Relaxed structures: F-43m AlP(100) on Cmc21 SrBi2Ta2O9(100)

2 cells of AlP(100) on 1 of SrBi2Ta2O9(100), with [001] along [001]; the film is strained by +1.3% and +1.0% in the plane and −1.1% along its normal. The learned potential PET-MAD placed the film on the substrate, for up to three pairs of terminations. DFT then relaxed up to 6 Å on each side of the interface, with the rest of the substrate held and the rest of the film rigid, and the same atoms of each slab alone.

The strained slab of F-43m AlP(100) alone (14 Al and 14 P atoms), relaxed in r2SCAN+rVV10:
28
Lattice="5.518 0 0 0 5.5331 0 0 0 33.6" pbc="T T F"
P 5.419 4.566 7.103
Al 4.411 0.07 8.767
Al 0.936 3.555 8.765
P 5.435 1.811 10.024
P 2.672 4.58 10.028
Al 1.308 0.443 11.398
Al 4.038 3.178 11.394
P 5.433 4.575 12.737
P 2.675 1.81 12.758
Al 4.053 0.425 14.098
Al 1.294 3.191 14.098
P 5.433 1.808 15.448
P 2.674 4.575 15.448
Al 1.294 0.425 16.799
Al 4.053 3.191 16.799
P 2.674 1.808 18.151
P 5.433 4.575 18.151
Al 4.053 0.425 19.502
Al 1.294 3.191 19.502
P 5.433 1.807 20.827
P 2.671 4.578 20.867
Al 1.271 0.452 22.195
Al 4.077 3.171 22.188
P 2.675 1.815 23.556
P 5.43 4.574 23.554
Al 3.696 0.07 24.803
Al 1.655 3.557 24.807
P 2.646 4.612 26.493

The interface (14 Al, 8 Bi, 36 O, 14 P, 4 Sr and 8 Ta atoms), relaxed in r2SCAN+rVV10:
84
Lattice="5.518 0 0 0 5.5331 0 0 0 57.6" pbc="T T F"
O 1.393 0.342 7.031
O 4.155 5.213 7.031
Bi 5.297 0.95 8.141
Bi 2.537 4.596 8.129
O 2.872 0.779 9.442
O 0.115 4.758 9.442
Ta 2.834 1.353 11.243
O 4.294 2.709 11.181
O 1.533 2.82 11.187
Ta 0.074 4.178 11.242
O 1.445 0.042 11.702
O 4.205 5.49 11.703
Sr 0.034 1.392 13.319
O 2.891 1.611 13.319
O 0.132 3.922 13.319
Sr 2.792 4.141 13.319
O 1.41 0.084 15.032
O 4.169 5.449 15.032
Ta 2.833 1.373 15.421
O 4.364 2.648 15.42
O 1.605 2.885 15.42
Ta 0.073 4.16 15.421
O 2.911 1.032 17.269
O 0.152 4.501 17.269
Bi 5.305 1.216 18.264
Bi 2.546 4.317 18.264
O 1.296 0.055 19.54
O 4.055 2.712 19.475
O 1.296 2.821 19.475
O 4.055 5.478 19.54
Bi 2.546 1.55 20.752
Bi 5.305 3.983 20.752
O 0.152 1.734 21.746
O 2.911 3.799 21.746
O 1.605 0.118 23.595
Ta 0.073 1.393 23.595
Ta 2.833 4.14 23.595
O 4.364 5.415 23.595
O 4.169 2.682 23.983
O 1.41 2.851 23.983
O 0.132 1.156 25.696
Sr 2.792 1.375 25.696
Sr 0.034 4.158 25.696
O 2.891 4.378 25.696
O 4.193 2.696 27.39
O 1.409 2.828 27.361
O 1.554 0.059 27.772
Ta 0.113 1.38 27.783
Ta 2.878 4.112 27.801
O 4.35 5.433 27.831
O 0.13 1.86 29.642
O 2.68 3.737 29.606
Bi 0.44 3.888 30.178
O 4.477 4.114 31.845
O 1.349 3.319 32.132
Bi 3.165 2.218 32.229
Al 0.13 4.134 33.202
P 1.417 0.315 34.151
P 4.145 2.948 34.551
Al 2.639 4.424 35.649
Al 0.018 1.435 35.703
P 1.328 2.945 37.009
P 4.085 0.144 37.055
Al 2.711 1.563 38.379
Al 5.464 4.292 38.392
P 1.331 0.158 39.738
P 4.09 2.925 39.738
Al 5.469 1.541 41.089
Al 2.71 4.308 41.089
P 4.09 0.158 42.44
P 1.331 2.925 42.44
Al 2.71 1.541 43.791
Al 5.469 4.308 43.791
P 1.331 0.158 45.142
P 4.09 2.925 45.142
Al 5.473 1.544 46.502
Al 2.712 4.31 46.478
P 4.079 0.149 47.835
P 1.343 2.941 47.84
Al 2.712 1.544 49.214
Al 5.468 4.314 49.215
Al 2.7 4.308 50.538
P 1.165 0.329 50.606
P 4.251 2.769 50.605

The strained slab of F-43m AlP(100) alone (14 Al and 14 P atoms), relaxed in r2SCAN+rVV10:
28
Lattice="5.518 0 0 0 5.5331 0 0 0 30.24" pbc="T T F"
P 1.503 0.315 6.936
P 3.922 2.745 6.937
Al 5.473 4.295 6.939
Al 5.472 1.531 8.341
Al 2.714 4.298 8.343
P 4.101 0.141 9.718
P 1.325 2.922 9.718
Al 2.713 1.53 11.061
Al 5.471 4.297 11.076
P 1.334 0.146 12.419
P 4.093 2.912 12.419
Al 5.473 1.529 13.77
Al 2.714 4.296 13.77
P 4.093 0.146 15.121
P 1.334 2.912 15.121
Al 2.714 1.529 16.472
Al 5.473 4.296 16.472
P 1.334 0.146 17.823
P 4.093 2.912 17.823
Al 5.476 1.532 19.183
Al 2.715 4.297 19.16
P 4.082 0.137 20.517
P 1.347 2.929 20.522
Al 2.716 1.531 21.895
Al 5.472 4.301 21.896
Al 2.704 4.296 23.219
P 1.169 0.316 23.287
P 4.254 2.756 23.286
